Relaxed structures: R32 Ni3S2(10-11) on Cmcm Ta3N5(001)

5 cells of Ni3S2(10-11) on 4 of Ta3N5(001), with [1-10-1] along [100]; the film is strained by +1.9% and −3.7% in the plane and +1.2% along its normal. The learned potential PET-MAD placed the film on the substrate, for up to three pairs of terminations. DFT then relaxed up to 6 Å on each side of the interface, with the rest of the substrate held and the rest of the film rigid, and the same atoms of each slab alone.

The interface (100 N, 45 Ni, 30 S and 60 Ta atoms), relaxed in r2SCAN+rVV10:
235
Lattice="3.874 0 0 0 20.4808 0 0 0 50.4" pbc="T T F"
N 1.934 2.02 6.91
N 3.871 7.14 6.91
N 1.934 12.26 6.91
N 3.871 17.38 6.91
Ta 3.871 1.461 7.176
Ta 1.934 6.581 7.176
Ta 3.871 11.702 7.176
Ta 1.934 16.822 7.176
N 1.935 4.817 7.633
N 3.872 9.937 7.633
N 1.935 15.057 7.633
N 3.872 20.177 7.633
Ta 1.936 3.241 8.736
Ta 3.873 8.361 8.736
Ta 1.936 13.481 8.736
Ta 3.873 18.601 8.736
N 3.873 2.507 8.845
N 1.936 7.627 8.845
N 3.873 12.748 8.845
N 1.936 17.868 8.845
N 1.939 4.658 10.244
N 0.002 9.778 10.244
N 1.939 14.898 10.244
N 0.002 20.018 10.244
N 1.937 1.987 10.647
N 3.873 7.107 10.647
N 1.937 12.227 10.647
N 3.873 17.347 10.647
Ta 0.002 1.381 10.845
Ta 1.94 6.501 10.845
Ta 0.002 11.621 10.845
Ta 1.94 16.741 10.845
Ta 1.937 3.752 12.057
Ta 0 8.872 12.057
Ta 1.937 13.992 12.057
Ta 0 19.112 12.057
N 0 3.158 12.197
N 1.937 8.278 12.197
N 0 13.398 12.197
N 1.937 18.518 12.197
N 0 0.482 12.665
N 1.937 5.602 12.665
N 0 10.722 12.665
N 1.937 15.842 12.665
Ta 0 2.016 14.009
N 1.937 2.694 14.009
Ta 1.937 7.136 14.009
N 0 7.814 14.009
Ta 0 12.257 14.009
N 1.937 12.934 14.009
Ta 1.937 17.377 14.009
N 0 18.054 14.009
N 0 0.482 15.353
N 1.937 5.602 15.353
N 0 10.722 15.353
N 1.937 15.842 15.353
N 0 3.158 15.82
N 1.937 8.278 15.82
N 0 13.398 15.82
N 1.937 18.518 15.82
Ta 1.937 3.752 15.96
Ta 0 8.872 15.96
Ta 1.937 13.992 15.96
Ta 0 19.112 15.96
Ta 0 1.369 17.193
Ta 1.937 6.489 17.193
Ta 0 11.609 17.193
Ta 1.937 16.729 17.193
N 1.937 1.963 17.334
N 0 7.083 17.334
N 1.937 12.203 17.334
N 0 17.323 17.334
N 1.937 4.639 17.801
N 0 9.759 17.801
N 1.937 14.879 17.801
N 0 19.999 17.801
N 0 2.426 19.145
Ta 1.937 3.104 19.145
N 1.937 7.547 19.145
Ta 0 8.224 19.145
N 0 12.667 19.145
Ta 1.937 13.344 19.145
N 1.937 17.787 19.145
Ta 0 18.464 19.145
N 1.937 4.639 20.489
N 0 9.759 20.489
N 1.937 14.879 20.489
N 0 19.999 20.489
N 1.937 1.963 20.956
N 0 7.083 20.956
N 1.937 12.203 20.956
N 0 17.323 20.956
Ta 0 1.369 21.096
Ta 1.937 6.489 21.096
Ta 0 11.609 21.096
Ta 1.937 16.729 21.096
Ta 1.937 3.752 22.33
Ta 0 8.872 22.33
Ta 1.937 13.992 22.33
Ta 0 19.112 22.33
N 0 3.158 22.47
N 1.937 8.278 22.47
N 0 13.398 22.47
N 1.937 18.518 22.47
N 0 0.482 22.937
N 1.937 5.602 22.937
N 0 10.722 22.937
N 1.937 15.842 22.937
Ta 0 2.016 24.281
N 1.937 2.694 24.281
Ta 1.937 7.136 24.281
N 0 7.814 24.281
Ta 0 12.257 24.281
N 1.937 12.934 24.281
Ta 1.937 17.377 24.281
N 0 18.054 24.281
N 0 0.482 25.625
N 1.937 5.602 25.625
N 0 10.722 25.625
N 1.937 15.842 25.625
N 0 3.158 26.092
N 1.937 8.278 26.092
N 0 13.398 26.092
N 1.937 18.518 26.092
Ta 1.937 3.752 26.232
Ta 0 8.872 26.232
Ta 1.937 13.992 26.232
Ta 0 19.112 26.232
Ta 1.908 6.518 27.447
Ta 0.024 11.643 27.427
Ta 1.931 16.744 27.435
Ta 0.016 1.37 27.46
N 3.834 7.092 27.601
N 1.963 12.218 27.614
N 3.87 17.323 27.6
N 1.958 1.988 27.667
N 0.013 9.802 28.03
N 1.924 14.883 28.038
N 0.006 19.993 28.047
N 1.938 4.661 28.156
N 1.842 7.7 29.315
N 0.049 12.66 29.447
N 1.931 17.749 29.433
N 0.052 2.47 29.508
Ta 3.767 8.398 29.467
Ta 1.985 13.412 29.45
Ta 3.873 18.474 29.474
Ta 1.985 3.222 29.587
N 2.094 15.001 30.566
N 3.871 20.021 30.62
N 3.701 9.926 30.728
N 1.957 4.618 31.037
Ta 1.842 6.511 30.982
N 3.744 7.039 31.032
Ta 0.061 1.264 31.163
Ta 3.868 11.676 31.242
Ta 1.972 16.683 31.197
N 2.024 1.772 31.294
N 1.997 12.424 31.348
N 3.868 17.331 31.284
Ni 1.992 4.839 33.116
Ni 1.9 0.998 33.191
Ni 1.995 12.955 33.221
Ni 0.118 17.279 33.201
S 1.128 15.112 33.297
S 1.069 19.423 33.301
S 1.249 6.982 33.373
S 0.94 2.978 33.462
Ni 2.088 8.965 33.457
S 1.033 10.851 33.489
Ni 3.056 15.133 34.228
Ni 2.991 19.32 34.247
Ni 2.911 2.885 34.407
Ni 3.151 6.889 34.36
Ni 2.997 10.985 34.416
S 2.966 0.872 35.328
S 2.925 4.957 35.334
S 2.947 13.151 35.288
Ni 1.109 16.243 35.299
S 3.053 17.276 35.254
Ni 0.975 3.957 35.436
S 3.09 8.982 35.428
Ni 1.023 12.111 35.4
Ni 1.046 20.334 35.351
Ni 1.147 7.96 35.484
S 1.136 15.246 37.346
Ni 2.092 17.279 37.343
Ni 2.053 0.885 37.372
S 1.117 2.929 37.402
Ni 2.057 4.979 37.395
S 1.121 6.997 37.422
Ni 2.095 9.08 37.402
S 1.124 11.132 37.386
Ni 2.06 13.186 37.367
S 1.119 19.32 37.363
Ni 3.062 2.91 38.405
Ni 3.062 7.006 38.405
Ni 3.062 11.102 38.405
Ni 3.062 15.198 38.405
Ni 3.062 19.294 38.405
S 3.053 0.915 39.391
Ni 1.105 3.97 39.448
S 3.053 5.012 39.391
Ni 1.105 8.066 39.448
S 3.053 9.108 39.391
Ni 1.105 12.162 39.448
S 3.053 13.204 39.391
Ni 1.105 16.258 39.448
S 3.053 17.3 39.391
Ni 1.105 20.354 39.448
Ni 2.15 0.958 41.399
S 1.144 2.991 41.438
Ni 2.15 5.055 41.399
S 1.144 7.087 41.438
Ni 2.15 9.151 41.399
S 1.144 11.183 41.438
Ni 2.15 13.247 41.399
S 1.144 15.279 41.438
Ni 2.15 17.343 41.399
S 1.144 19.376 41.438
Ni 3.063 2.965 42.494
Ni 3.063 7.061 42.494
Ni 3.063 11.157 42.494
Ni 3.063 15.253 42.494
Ni 3.063 19.349 42.494
Ni 1.074 0.036 43.377
Ni 1.074 4.133 43.377
Ni 1.074 8.229 43.377
Ni 1.074 12.325 43.377
Ni 1.074 16.421 43.377
S 3.014 0.942 43.492
S 3.014 5.038 43.492
S 3.014 9.134 43.492
S 3.014 13.23 43.492
S 3.014 17.326 43.492

The strained slab of R32 Ni3S2(10-11) alone (45 Ni and 30 S atoms), relaxed in r2SCAN+rVV10:
75
Lattice="3.874 0 0 0 20.4808 0 0 0 24" pbc="T T F"
S 1.114 2.994 6.893
S 1.114 7.09 6.893
S 1.114 11.186 6.893
S 1.114 15.282 6.893
S 1.114 19.379 6.893
Ni 1.92 0.943 7.044
Ni 1.92 5.039 7.044
Ni 1.92 9.136 7.044
Ni 1.92 13.232 7.044
Ni 1.92 17.328 7.044
Ni 3.041 2.93 7.928
Ni 3.041 7.026 7.928
Ni 3.041 11.122 7.928
Ni 3.041 15.219 7.928
Ni 3.041 19.315 7.928
S 3.019 0.906 8.957
Ni 1.062 3.936 9.035
S 3.019 5.002 8.957
Ni 1.062 8.032 9.035
S 3.019 9.099 8.957
Ni 1.062 12.128 9.035
S 3.019 13.195 8.957
Ni 1.062 16.224 9.035
S 3.019 17.291 8.957
Ni 1.062 20.321 9.035
Ni 2.095 0.909 10.993
S 1.143 2.951 11.002
Ni 2.095 5.006 10.993
S 1.143 7.047 11.002
Ni 2.095 9.102 10.993
S 1.143 11.143 11.002
Ni 2.095 13.198 10.993
S 1.143 15.239 11.002
Ni 2.095 17.294 10.993
S 1.143 19.336 11.002
Ni 3.083 2.934 12.023
Ni 3.083 7.03 12.023
Ni 3.083 11.127 12.023
Ni 3.083 15.223 12.023
Ni 3.083 19.319 12.023
S 3.074 0.94 13.009
S 3.074 5.036 13.009
S 3.074 9.132 13.009
S 3.074 13.228 13.009
S 3.074 17.325 13.009
Ni 1.127 3.994 13.066
Ni 1.127 8.09 13.066
Ni 1.127 12.186 13.066
Ni 1.127 16.282 13.066
Ni 1.127 20.379 13.066
Ni 2.172 0.983 15.017
Ni 2.172 5.079 15.017
Ni 2.172 9.175 15.017
Ni 2.172 13.271 15.017
Ni 2.172 17.368 15.017
S 1.166 3.015 15.056
S 1.166 7.112 15.056
S 1.166 11.208 15.056
S 1.166 15.304 15.056
S 1.166 19.4 15.056
Ni 3.084 2.989 16.112
Ni 3.084 7.085 16.112
Ni 3.084 11.181 16.112
Ni 3.084 15.277 16.112
Ni 3.084 19.374 16.112
Ni 1.095 0.061 16.995
Ni 1.095 4.157 16.995
Ni 1.095 8.253 16.995
Ni 1.095 12.349 16.995
Ni 1.095 16.445 16.995
S 3.035 0.966 17.11
S 3.035 5.062 17.11
S 3.035 9.158 17.11
S 3.035 13.254 17.11
S 3.035 17.351 17.11
